Relaxed structures: Fm-3m ZrN(100) on Imma Ca3GeO(121)

6 cells of ZrN(100) on 1 of Ca3GeO(121), with [011] along [1-11]; the film is strained by +2.6% and −3.1% in the plane and +0.2% along its normal. The learned potential PET-MAD placed the film on the substrate, for up to three pairs of terminations. DFT then relaxed up to 6 Å on each side of the interface, with the rest of the substrate held and the rest of the film rigid, and the same atoms of each slab alone.

The interface (42 Ca, 14 Ge, 36 N, 14 O and 36 Zr atoms), relaxed in r2SCAN+rVV10:
142
Lattice="6.6461 0 0 -0.0313 9.4113 0 0 0 50.4" pbc="T T F"
Ca 2.297 4.643 7.026
Ca 4.377 9.365 7.025
O 0.316 4.644 8.218
Ca 6.579 6.981 8.172
O 6.353 9.334 8.212
Ca 0.107 2.274 8.251
Ge 3.337 2.275 8.378
Ge 3.364 6.976 8.399
Ca 1.767 9.238 9.649
Ca 4.92 4.598 9.65
Ca 1.558 4.779 10.135
Ca 5.13 9.374 10.14
Ca 3.22 2.295 11.46
Ge 0.037 2.292 11.557
O 3.377 4.636 11.582
Ge 0.017 7.008 11.562
O 3.302 9.364 11.582
Ca 3.469 7.001 11.651
Ca 5.152 4.454 13.068
Ca 1.525 9.361 13.065
Ca 4.88 0.153 13.353
Ca 1.83 4.657 13.356
Ca 6.513 7.014 14.727
Ge 3.346 2.315 14.877
O 0.019 4.662 14.872
Ge 3.339 7.008 14.868
O 0.004 9.367 14.872
Ca 0.172 2.309 15.017
Ca 4.855 4.667 16.388
Ca 1.804 9.17 16.391
Ca 1.533 4.869 16.676
Ca 5.129 9.373 16.679
Ca 3.197 2.319 18.05
Ge 0.023 2.313 18.191
O 3.334 4.673 18.195
Ge -0.002 7.032 18.2
O 3.318 9.378 18.195
Ca 3.471 7.026 18.34
Ca 5.134 4.476 19.714
Ca 1.507 9.383 19.711
Ca 4.863 0.175 19.999
Ca 1.813 4.679 20.002
Ca 6.495 7.036 21.373
Ge 3.328 2.337 21.523
O 0.002 4.684 21.518
Ge 3.321 7.03 21.514
O -0.014 9.389 21.518
Ca 0.154 2.331 21.663
Ca 4.837 4.689 23.034
Ca 1.787 9.192 23.037
Ca 1.515 4.891 23.322
Ca 5.111 9.395 23.325
Ca 3.228 2.344 24.699
Ge 0.009 2.345 24.804
O 3.309 4.688 24.832
Ge -0.021 7.06 24.802
O 3.311 9.41 24.831
Ca 3.411 7.051 24.986
Ca 1.457 0.056 26.198
Ca 5.188 4.55 26.207
Ca 4.808 0.133 26.834
Ca 1.843 4.641 26.827
Ca 6.6 7.06 27.931
O 0.166 0.006 28.044
O 6.49 4.697 28.041
Ge 3.322 7.062 28.048
Ca 0.045 2.355 28.26
Ge 3.323 2.361 28.28
Ca 4.646 4.864 29.32
Ca 1.978 9.233 29.321
N 4.976 5.446 31.721
N 1.652 8.626 31.721
Zr 3.314 7.037 31.801
N 1.641 2.325 31.878
N 5.016 2.333 31.883
N 1.651 5.455 31.866
Zr -0.008 7.036 31.919
N 4.977 8.617 31.867
Zr 3.405 0.81 31.96
Zr 6.623 0.768 31.975
Zr 3.253 3.847 31.952
Zr 0.034 3.891 31.974
N 0.008 0.757 34.127
N 3.344 0.756 34.144
N 0.004 3.903 34.126
N 3.316 3.903 34.141
Zr 4.96 5.473 34.122
N -0.009 7.035 34.087
N 3.314 7.035 34.076
Zr 1.667 8.597 34.122
Zr 1.673 2.32 34.18
Zr 4.986 2.341 34.181
Zr 1.671 5.484 34.17
Zr 4.958 8.586 34.171
Zr 0.012 0.761 36.435
Zr 3.335 0.761 36.435
N 1.668 2.33 36.435
N 4.991 2.33 36.435
Zr 0.001 3.898 36.435
Zr 3.324 3.898 36.435
N 1.658 5.467 36.435
N 4.981 5.467 36.435
Zr -0.009 7.035 36.435
Zr 3.314 7.035 36.435
N 1.647 8.604 36.435
N 4.97 8.604 36.435
N 0.012 0.761 38.731
N 3.335 0.761 38.731
Zr 1.668 2.33 38.731
Zr 4.991 2.33 38.731
N 0.001 3.898 38.731
N 3.324 3.898 38.731
Zr 1.658 5.467 38.731
Zr 4.981 5.467 38.731
N -0.009 7.035 38.731
N 3.314 7.035 38.731
Zr 1.647 8.604 38.731
Zr 4.97 8.604 38.731
Zr 0.011 0.76 41.008
Zr 3.334 0.76 41.008
N 1.67 2.329 41.04
N 4.993 2.329 41.04
Zr 0 3.897 41.008
Zr 3.323 3.897 41.008
N 1.659 5.466 41.04
N 4.982 5.466 41.04
Zr -0.01 7.034 41.008
Zr 3.313 7.034 41.008
N 1.649 8.603 41.04
N 4.972 8.603 41.04
Zr 1.669 2.33 43.196
Zr 4.992 2.33 43.196
Zr 1.658 5.467 43.196
Zr 4.981 5.467 43.196
Zr 1.648 8.604 43.196
Zr 4.971 8.604 43.196
N 0.015 0.762 43.392
N 3.339 0.762 43.392
N 0.005 3.899 43.392
N 3.328 3.899 43.392
N -0.005 7.036 43.392
N 3.318 7.036 43.392

The slab of Imma Ca3GeO(121) alone (42 Ca, 14 Ge and 14 O atoms), relaxed in r2SCAN+rVV10:
70
Lattice="6.6461 0 0 -0.0313 9.4113 0 0 0 35.84" pbc="T T F"
Ca 2.297 4.643 6.751
Ca 4.377 9.365 6.75
O 0.316 4.644 7.943
Ca 6.579 6.981 7.897
O 6.353 9.334 7.937
Ca 0.107 2.274 7.976
Ge 3.337 2.275 8.103
Ge 3.364 6.976 8.124
Ca 4.92 4.598 9.376
Ca 1.767 9.238 9.374
Ca 1.558 4.779 9.86
Ca 5.13 9.374 9.866
Ca 3.22 2.295 11.185
Ge 0.037 2.292 11.282
O 3.377 4.636 11.307
Ge 0.017 7.008 11.287
O 3.302 9.364 11.307
Ca 3.469 7.001 11.376
Ca 5.152 4.454 12.793
Ca 1.525 9.361 12.79
Ca 4.88 0.153 13.078
Ca 1.83 4.657 13.081
Ca 6.513 7.014 14.452
Ge 3.346 2.315 14.602
O 0.019 4.662 14.597
Ge 3.339 7.008 14.593
O 0.004 9.367 14.597
Ca 0.172 2.309 14.742
Ca 4.855 4.667 16.113
Ca 1.804 9.17 16.116
Ca 1.533 4.869 16.401
Ca 5.129 9.373 16.404
Ca 3.197 2.319 17.775
Ge 0.023 2.313 17.916
O 3.334 4.673 17.92
Ge -0.002 7.032 17.925
O 3.318 9.378 17.92
Ca 3.471 7.026 18.066
Ca 5.134 4.476 19.439
Ca 1.507 9.383 19.436
Ca 4.863 0.175 19.724
Ca 1.813 4.679 19.727
Ca 6.495 7.036 21.098
Ge 3.328 2.337 21.248
O 0.002 4.684 21.243
Ge 3.321 7.03 21.239
O -0.014 9.389 21.243
Ca 0.154 2.331 21.389
Ca 4.837 4.689 22.759
Ca 1.787 9.192 22.762
Ca 1.515 4.891 23.047
Ca 5.111 9.395 23.05
Ca 3.227 2.344 24.457
O 3.287 4.707 24.538
O 3.334 9.392 24.538
Ge 0.003 2.349 24.568
Ca 3.422 7.05 24.649
Ge -0.017 7.06 24.578
Ca 5.109 4.6 25.996
Ca 1.509 9.406 25.993
Ca 4.918 0.076 26.464
Ca 1.731 4.713 26.457
Ge 3.31 2.358 27.711
Ge 3.32 7.063 27.729
O 0.304 0.007 27.898
O 6.347 4.699 27.897
Ca 6.591 7.062 27.873
Ca 0.047 2.358 27.951
Ca 4.36 4.704 29.094
Ca 2.258 9.397 29.095

The strained slab of Fm-3m ZrN(100) alone (36 N and 36 Zr atoms), relaxed in r2SCAN+rVV10:
72
Lattice="6.6461 0 0 -0.0313 9.4113 0 0 0 25.6" pbc="T T F"
N 1.671 2.329 7.021
N 4.994 2.329 7.021
N 1.661 5.466 7.021
N 4.984 5.466 7.021
N 1.65 8.603 7.021
N 4.973 8.603 7.022
Zr 0.015 0.76 7.188
Zr 3.338 0.761 7.188
Zr 0.004 3.897 7.188
Zr 3.327 3.898 7.188
Zr -0.007 7.034 7.188
Zr 3.316 7.035 7.188
N 0.015 0.761 9.347
N 3.338 0.76 9.348
N 0.004 3.898 9.348
N 3.327 3.898 9.348
N -0.006 7.035 9.347
N 3.317 7.035 9.347
Zr 1.671 2.329 9.387
Zr 4.994 2.329 9.387
Zr 1.66 5.466 9.387
Zr 4.983 5.466 9.387
Zr 1.65 8.603 9.387
Zr 4.973 8.604 9.387
Zr 0.014 0.76 11.652
Zr 3.337 0.76 11.652
N 1.671 2.329 11.652
N 4.994 2.329 11.652
Zr 0.004 3.898 11.652
Zr 3.327 3.898 11.652
N 1.66 5.466 11.652
N 4.983 5.466 11.652
Zr -0.007 7.035 11.652
Zr 3.317 7.035 11.652
N 1.65 8.603 11.652
N 4.973 8.603 11.652
N 0.014 0.76 13.948
N 3.337 0.76 13.948
Zr 1.671 2.329 13.948
Zr 4.994 2.329 13.948
N 0.004 3.898 13.948
N 3.327 3.898 13.948
Zr 1.66 5.466 13.948
Zr 4.983 5.466 13.948
N -0.007 7.035 13.948
N 3.317 7.035 13.948
Zr 1.65 8.603 13.948
Zr 4.973 8.603 13.948
Zr 0.013 0.759 16.225
Zr 3.336 0.759 16.225
Zr 0.003 3.897 16.225
Zr 3.326 3.897 16.225
Zr -0.008 7.034 16.225
Zr 3.316 7.034 16.225
N 1.672 2.328 16.257
N 4.995 2.328 16.257
N 1.662 5.465 16.257
N 4.985 5.465 16.257
N 1.651 8.602 16.257
N 4.974 8.602 16.257
Zr 1.671 2.329 18.413
Zr 4.994 2.329 18.413
Zr 1.661 5.466 18.413
Zr 4.984 5.466 18.413
Zr 1.65 8.603 18.413
Zr 4.973 8.603 18.413
N 0.018 0.762 18.609
N 3.341 0.762 18.609
N 0.008 3.899 18.609
N 3.331 3.899 18.609
N -0.003 7.036 18.609
N 3.32 7.036 18.609

The interface (42 Ca, 14 Ge, 36 N, 14 O and 36 Zr atoms), relaxed in r2SCAN+rVV10:
142
Lattice="6.6461 0 0 -0.0313 9.4113 0 0 0 50.4" pbc="T T F"
Ca 4.326 4.63 6.954
Ca 2.362 9.367 6.96
O 6.334 4.663 8.124
Ca 6.579 7.018 8.063
O 0.344 9.347 8.13
Ca 0.116 2.31 8.174
Ge 3.347 2.308 8.382
Ge 3.367 7.012 8.39
Ca 1.698 4.777 9.765
Ca 4.995 9.402 9.772
Ca 5.053 4.633 9.983
Ca 1.639 9.182 9.978
Ge 0.026 2.267 11.528
Ca 3.207 2.303 11.455
Ge 0.028 6.973 11.536
O 3.351 4.644 11.576
O 3.327 9.364 11.578
Ca 3.479 7.009 11.665
Ca 5.152 4.454 13.06
Ca 1.525 9.361 13.057
Ca 4.88 0.153 13.345
Ca 1.83 4.657 13.348
Ca 6.513 7.014 14.719
Ge 3.346 2.315 14.868
O 0.019 4.662 14.864
Ge 3.339 7.008 14.86
O 0.004 9.367 14.864
Ca 0.172 2.309 15.009
Ca 4.855 4.667 16.38
Ca 1.804 9.17 16.383
Ca 1.533 4.869 16.668
Ca 5.129 9.373 16.671
Ca 3.197 2.319 18.042
Ge 0.023 2.313 18.183
O 3.334 4.673 18.187
Ge -0.002 7.032 18.191
O 3.318 9.378 18.187
Ca 3.471 7.026 18.332
Ca 5.134 4.476 19.706
Ca 1.507 9.383 19.703
Ca 4.863 0.175 19.991
Ca 1.813 4.679 19.994
Ca 6.495 7.036 21.365
Ge 3.328 2.337 21.515
O 0.002 4.684 21.51
Ge 3.321 7.03 21.506
O -0.014 9.389 21.51
Ca 0.154 2.331 21.655
Ca 4.837 4.689 23.026
Ca 1.787 9.192 23.029
Ca 1.515 4.891 23.314
Ca 5.111 9.395 23.317
Ca 3.208 2.336 24.66
O 3.35 0.001 24.814
Ge -0.004 2.372 24.829
O 3.3 4.68 24.817
Ge -0.007 7.078 24.837
Ca 3.428 7.042 24.976
Ca 5.069 0.214 26.371
Ca 1.565 4.599 26.362
Ca 1.73 0.032 26.684
Ca 4.906 4.531 26.704
Ge 3.316 7.048 28.01
Ca 6.573 7.043 27.971
O 6.468 0 28.111
O 0.177 4.685 28.122
Ge 3.315 2.336 28.231
Ca 0.069 2.332 28.364
Ca 2.04 4.903 29.39
Ca 4.566 9.234 29.382
N 1.648 5.523 31.794
N 4.951 8.7 31.794
N 1.628 2.413 31.944
N 4.974 5.53 31.943
Zr 3.298 7.108 31.899
N 1.625 8.694 31.938
Zr 0.025 0.844 32.048
Zr 3.25 0.894 32.03
N 4.999 2.406 31.959
Zr 6.6 3.97 32.049
Zr -0.022 7.112 31.997
Zr 3.379 3.927 32.052
N 0 0.834 34.203
N 3.312 0.833 34.22
N 3.319 3.981 34.228
N 6.63 3.979 34.205
Zr 1.66 5.551 34.202
Zr 4.957 5.563 34.25
N -0.023 7.114 34.167
N 3.299 7.113 34.16
Zr 1.644 8.666 34.247
Zr 4.937 8.676 34.2
Zr 1.658 2.415 34.255
Zr 4.973 2.395 34.259
Zr -0.003 0.839 36.513
Zr 3.321 0.839 36.513
N 1.654 2.407 36.513
N 4.977 2.407 36.513
Zr -0.013 3.976 36.513
Zr 3.31 3.976 36.513
N 1.643 5.544 36.513
N 4.966 5.544 36.513
Zr -0.023 7.113 36.513
Zr 3.3 7.113 36.513
N 1.633 8.681 36.513
N 4.956 8.681 36.513
N -0.003 0.839 38.808
N 3.321 0.839 38.808
Zr 1.654 2.407 38.808
Zr 4.977 2.407 38.808
N -0.013 3.976 38.808
N 3.31 3.976 38.808
Zr 1.643 5.544 38.808
Zr 4.966 5.544 38.808
N -0.023 7.113 38.808
N 3.3 7.113 38.808
Zr 1.633 8.681 38.808
Zr 4.956 8.681 38.808
Zr 3.32 0.838 41.085
Zr 6.643 0.838 41.085
N 1.655 2.406 41.118
N 4.979 2.406 41.118
Zr 3.309 3.975 41.085
Zr 6.632 3.975 41.085
N 1.645 5.544 41.118
N 4.968 5.544 41.118
Zr 3.299 7.112 41.085
Zr 6.622 7.112 41.085
N 1.635 8.681 41.118
N 4.958 8.681 41.118
Zr 1.654 2.407 43.273
Zr 4.977 2.407 43.273
Zr 1.644 5.545 43.273
Zr 4.967 5.545 43.273
Zr 1.633 8.682 43.273
Zr 4.956 8.682 43.273
N 0.001 0.84 43.47
N 3.324 0.84 43.47
N -0.009 3.977 43.47
N 3.314 3.977 43.47
N -0.02 7.114 43.47
N 3.303 7.114 43.47

The slab of Imma Ca3GeO(121) alone (42 Ca, 14 Ge and 14 O atoms), relaxed in r2SCAN+rVV10:
70
Lattice="6.6461 0 0 -0.0313 9.4113 0 0 0 35.84" pbc="T T F"
Ca 4.326 4.63 6.688
Ca 2.362 9.367 6.694
Ca 6.579 7.018 7.798
Ca 0.116 2.31 7.909
O 6.334 4.663 7.859
O 0.344 9.347 7.864
Ge 3.347 2.308 8.116
Ge 3.367 7.012 8.125
Ca 1.698 4.777 9.499
Ca 4.995 9.402 9.506
Ca 5.053 4.633 9.718
Ca 1.639 9.182 9.713
Ca 3.207 2.303 11.19
Ge 0.026 2.267 11.263
O 3.351 4.644 11.31
Ge 0.028 6.973 11.27
O 3.327 9.364 11.312
Ca 3.479 7.009 11.399
Ca 5.152 4.454 12.794
Ca 1.525 9.361 12.792
Ca 4.88 0.153 13.079
Ca 1.83 4.657 13.082
Ca 6.513 7.014 14.453
Ge 3.346 2.315 14.603
O 0.019 4.662 14.598
Ge 3.339 7.008 14.594
O 0.004 9.367 14.598
Ca 0.172 2.309 14.744
Ca 4.855 4.667 16.115
Ca 1.804 9.17 16.117
Ca 1.533 4.869 16.402
Ca 5.129 9.373 16.405
Ca 3.197 2.319 17.776
Ge 0.023 2.313 17.917
O 3.334 4.673 17.922
Ge -0.002 7.032 17.926
O 3.318 9.378 17.922
Ca 3.471 7.026 18.067
Ca 5.134 4.476 19.441
Ca 1.507 9.383 19.438
Ca 4.863 0.175 19.726
Ca 1.813 4.679 19.728
Ca 6.495 7.036 21.099
Ge 3.328 2.337 21.249
O 0.002 4.684 21.244
Ge 3.321 7.03 21.24
O -0.014 9.389 21.244
Ca 0.154 2.331 21.39
Ca 4.837 4.689 22.761
Ca 1.787 9.192 22.764
Ca 1.515 4.891 23.049
Ca 5.111 9.395 23.051
Ca 3.213 2.337 24.448
O 3.315 4.701 24.539
O 3.304 9.39 24.538
Ge -0.006 2.365 24.591
Ge -0.008 7.075 24.609
Ca 3.435 7.041 24.652
Ca 5.034 0.117 26.143
Ca 1.606 4.692 26.138
Ca 1.635 9.378 26.341
Ca 4.978 4.594 26.353
Ge 3.303 2.339 27.723
Ge 3.318 7.047 27.724
Ca 6.576 7.042 27.942
Ca 0.058 2.332 28.035
O 0.314 4.685 27.975
O 6.297 9.408 27.975
Ca 2.328 4.721 29.159
Ca 4.282 9.399 29.159
